Relaxed point defects in BiIn3O6 (Ia-3)

Each is one defect in a periodic cell, named by the atoms that it adds and removes. Nearby atoms may have rearranged, and its site needn't be the most stable one. Unless it was free, the lattice is the bulk crystal's, which may come from another functional.

Cd in place of one In atom (Bi8CdIn23O48, charge -1), relaxed in r2SCAN:
80
Lattice="0 0 -10.4008 0 10.4008 0 10.4008 0 0" pbc="T T T"
In 2.605 4.902 -10.386
In 5.218 2.594 -10.117
In 0.017 7.795 -10.085
O 3.661 1.268 -9.475
O 6.716 4 -9.357
O 1.552 6.44 -9.323
O 8.881 9.175 -9.345
O 9.374 1.517 -9.189
O 1.042 3.71 -9.209
O 6.259 6.722 -9.178
O 4.039 8.804 -9.245
O 6.487 1.13 -8.939
O 3.98 4.129 -8.87
O 9.204 6.241 -8.898
O 1.205 9.363 -8.901
Bi 2.603 2.531 -7.847
Bi 7.811 2.607 -7.831
In 0.326 5.199 -7.804
In 5.497 5.198 -7.803
Bi 7.807 7.793 -7.778
Bi 2.606 7.866 -7.761
Cd 4.918 10.4 -7.803
In 10.094 10.398 -7.805
O 1.203 1.032 -6.704
O 9.206 4.159 -6.707
O 3.983 6.268 -6.732
O 6.485 9.267 -6.665
O 4.037 1.598 -6.365
O 6.264 3.676 -6.43
O 1.043 6.688 -6.4
O 9.374 8.878 -6.421
O 8.88 1.224 -6.264
O 1.553 3.958 -6.286
O 6.719 6.397 -6.253
O 3.66 9.129 -6.132
In 0.016 2.604 -5.521
In 5.217 7.802 -5.49
In 2.606 0.307 -5.187
In 7.813 4.89 -5.208
In 2.605 5.495 -5.221
In 7.808 10.096 -5.203
In 5.182 2.611 -4.908
In 0.003 7.791 -4.895
O 6.704 1.216 -4.169
O 3.68 3.993 -4.129
O 8.872 6.425 -4.132
O 1.492 9.19 -4.125
O 1.054 1.531 -3.977
O 9.363 3.689 -3.991
O 4.153 6.704 -3.985
O 6.268 8.869 -3.942
O 3.979 1.064 -3.657
O 6.424 4.141 -3.691
O 1.222 6.243 -3.688
O 9.175 9.351 -3.684
In 0.301 0 -2.603
Bi 2.605 2.601 -2.59
Bi 7.806 2.585 -2.628
In 4.904 5.2 -2.604
In 10.102 5.198 -2.603
Bi 2.602 7.795 -2.615
Bi 7.809 7.815 -2.576
In 5.499 10.399 -2.604
O 3.977 9.333 -1.554
O 9.175 1.051 -1.523
O 1.224 4.152 -1.519
O 6.426 6.257 -1.519
O 6.267 1.524 -1.264
O 4.156 3.695 -1.221
O 9.366 6.708 -1.214
O 1.055 8.871 -1.226
O 1.493 1.207 -1.081
O 8.873 3.973 -1.072
O 3.679 6.406 -1.077
O 6.703 9.182 -1.038
In 0.003 2.606 -0.313
In 5.182 7.787 -0.301
In 7.808 0.302 -0.004
In 7.814 5.509 0.001
In 2.606 10.092 -0.019

Cd in place of one In atom (Bi8CdIn23O48, charge +1), loosely relaxed in r2SCAN:
80
Lattice="0 0 -10.4008 0 10.4008 0 10.4008 0 0" pbc="T T T"
In 2.629 4.888 -10.395
In 7.786 5.497 -10.398
In 5.208 2.569 -10.1
In 10.395 7.762 -10.097
O 8.851 9.16 -9.35
O 3.493 1.344 -9.312
O 6.644 4.019 -9.321
O 1.549 6.359 -9.303
O 3.998 8.851 -9.263
O 9.344 1.509 -9.221
O 1.18 3.526 -9.119
O 6.247 6.746 -9.15
O 6.439 1.149 -8.948
O 9.215 6.188 -8.913
O 1.179 9.316 -8.899
O 3.914 4.03 -8.727
In 10.077 10.387 -7.858
Bi 2.605 2.586 -7.82
Bi 7.818 2.613 -7.848
In 0.343 5.197 -7.818
In 5.528 5.209 -7.757
Bi 7.839 7.766 -7.762
Bi 2.605 7.852 -7.767
Cd 4.931 10.379 -7.791
O 1.282 1.168 -6.892
O 9.274 4.135 -6.697
O 4.004 6.297 -6.746
O 6.518 9.256 -6.678
O 3.956 1.726 -6.44
O 6.303 3.652 -6.419
O 1.684 3.901 -6.391
O 1.088 6.621 -6.372
O 9.428 8.878 -6.435
O 8.935 1.204 -6.318
O 6.732 6.381 -6.233
O 3.675 9.186 -6.184
In 0.004 2.617 -5.535
In 5.239 7.819 -5.49
In 2.593 0.316 -5.211
In 7.839 4.886 -5.185
In 2.655 5.525 -5.205
In 7.84 10.097 -5.211
In 5.208 2.651 -4.891
In 0.017 7.762 -4.896
O 6.726 1.232 -4.2
O 1.507 9.186 -4.155
O 1.087 1.518 -4.063
O 3.677 4.007 -4.108
O 8.9 6.408 -4.124
O 9.382 3.67 -3.973
O 4.171 6.717 -3.991
O 6.274 8.89 -3.956
O 4.002 1.108 -3.74
O 6.423 4.149 -3.675
O 1.251 6.217 -3.659
O 9.182 9.325 -3.699
In 5.495 0.004 -2.636
Bi 2.604 2.598 -2.609
Bi 7.801 2.583 -2.615
In 4.907 5.213 -2.584
In 10.109 5.188 -2.574
Bi 2.616 7.808 -2.615
Bi 7.8 7.802 -2.591
In 0.301 10.37 -2.632
O 9.177 1.028 -1.548
O 6.415 6.263 -1.499
O 3.961 9.389 -1.55
O 1.204 4.099 -1.449
O 6.229 1.524 -1.269
O 4.123 3.685 -1.161
O 9.34 6.692 -1.216
O 1.046 8.839 -1.231
O 1.508 1.175 -1.125
O 3.678 6.415 -1.062
O 6.691 9.182 -1.064
O 8.871 3.945 -1.032
In 0.001 2.545 -0.334
In 5.185 7.812 -0.293
In 7.788 0.283 -0.027
In 2.55 10.068 -0.017

Cd in place of one In atom (Bi8CdIn23O48, atomic moments summing to 0.9 μB), loosely relaxed in r2SCAN:
80
Lattice="0 0 -10.4008 0 10.4008 0 10.4008 0 0" pbc="T T T"
In 2.623 4.897 -10.396
In 5.215 2.58 -10.112
In 0.011 7.777 -10.093
O 3.592 1.296 -9.405
O 6.688 4.006 -9.347
O 1.558 6.404 -9.312
O 8.869 9.161 -9.346
O 9.366 1.511 -9.204
O 1.109 3.633 -9.171
O 6.263 6.734 -9.167
O 4.022 8.817 -9.244
O 6.468 1.134 -8.94
O 9.215 6.212 -8.913
O 1.195 9.341 -8.899
O 3.961 4.09 -8.823
Bi 2.617 2.558 -7.828
Bi 7.812 2.607 -7.84
In 0.331 5.196 -7.813
In 5.516 5.203 -7.788
Bi 7.829 7.774 -7.765
Bi 2.607 7.857 -7.765
Cd 4.93 10.384 -7.796
In 10.084 10.391 -7.827
O 1.234 1.09 -6.781
O 3.987 6.276 -6.75
O 9.231 4.147 -6.707
O 6.504 9.256 -6.676
O 4.008 1.637 -6.391
O 6.279 3.658 -6.429
O 1.067 6.661 -6.393
O 9.404 8.884 -6.422
O 8.9 1.22 -6.287
O 1.599 3.938 -6.329
O 6.717 6.383 -6.242
O 3.662 9.147 -6.16
In 0.009 2.609 -5.524
In 5.226 7.804 -5.496
In 2.598 0.305 -5.199
In 7.823 4.885 -5.199
In 2.629 5.507 -5.214
In 7.822 10.093 -5.208
In 5.197 2.622 -4.899
In 0.011 7.777 -4.893
O 6.716 1.22 -4.18
O 3.676 3.991 -4.126
O 8.889 6.413 -4.135
O 1.498 9.187 -4.142
O 1.067 1.523 -4.012
O 9.373 3.68 -3.983
O 4.164 6.701 -3.993
O 6.266 8.877 -3.956
O 3.987 1.076 -3.69
O 6.425 4.141 -3.687
O 1.238 6.232 -3.677
O 9.179 9.337 -3.688
Bi 2.605 2.596 -2.601
Bi 7.806 2.582 -2.62
In 4.907 5.2 -2.599
In 10.109 5.193 -2.592
Bi 2.615 7.801 -2.619
Bi 7.802 7.804 -2.59
In 0.301 10.385 -2.615
In 5.502 10.398 -2.619
O 9.177 1.038 -1.533
O 1.221 4.129 -1.49
O 6.42 6.254 -1.509
O 3.976 9.358 -1.544
O 6.253 1.519 -1.262
O 4.145 3.686 -1.203
O 9.356 6.703 -1.22
O 1.055 8.853 -1.23
O 1.503 1.192 -1.097
O 8.881 3.961 -1.056
O 3.681 6.41 -1.074
O 6.704 9.178 -1.051
In 0.006 2.577 -0.324
In 5.187 7.797 -0.296
In 7.8 0.29 -0.012
In 7.805 5.502 -0.003
In 2.584 10.077 -0.018
